Relaxed crystal structures

Cs2NaSmCl6 (Fm-3m), relaxed in r2SCAN+rVV10:
{"group": "Fm-3m", "cell": {"a": 10.74}, "sites": [["Cs", "8c", 0.25, 0.25, 0.25], ["Na", "4a", 0, 0, 0], ["Sm", "4b", 0.5, 0.5, 0.5], ["Cl", "24e", 0.2508, 0, 0]]}

Cs2TlGaF6 (Fm-3m), relaxed in r2SCAN+rVV10:
{"group": "Fm-3m", "cell": {"a": 9.095}, "sites": [["Cs", "8c", 0.25, 0.25, 0.25], ["Tl", "4a", 0, 0, 0], ["Ga", "4b", 0.5, 0.5, 0.5], ["F", "24e", 0.2908, 0, 0]]}

Cs2TlLuF6 (Fm-3m), relaxed in r2SCAN+rVV10:
{"group": "Fm-3m", "cell": {"a": 9.511}, "sites": [["Cs", "8c", 0.25, 0.25, 0.25], ["Tl", "4a", 0, 0, 0], ["Lu", "4b", 0.5, 0.5, 0.5], ["F", "24e", 0.2763, 0, 0]]}

Cs2PbCdF6 (Fm-3m), relaxed in r2SCAN+rVV10:
{"group": "Fm-3m", "cell": {"a": 9.248}, "sites": [["Cs", "8c", 0.25, 0.25, 0.25], ["Pb", "4a", 0, 0, 0], ["Cd", "4b", 0.5, 0.5, 0.5], ["F", "24e", 0.2604, 0, 0]]}

Cs2PbZnF6 (Fm-3m), relaxed in r2SCAN+rVV10:
{"group": "Fm-3m", "cell": {"a": 8.944}, "sites": [["Cs", "8c", 0.25, 0.25, 0.25], ["Pb", "4a", 0, 0, 0], ["Zn", "4b", 0.5, 0.5, 0.5], ["F", "24e", 0.2717, 0, 0]]}

Cs2YbZnF6 (Fm-3m), relaxed in r2SCAN+rVV10:
{"group": "Fm-3m", "cell": {"a": 8.737}, "sites": [["Cs", "8c", 0.25, 0.25, 0.25], ["Yb", "4a", 0, 0, 0], ["Zn", "4b", 0.5, 0.5, 0.5], ["F", "24e", 0.2631, 0, 0]]}
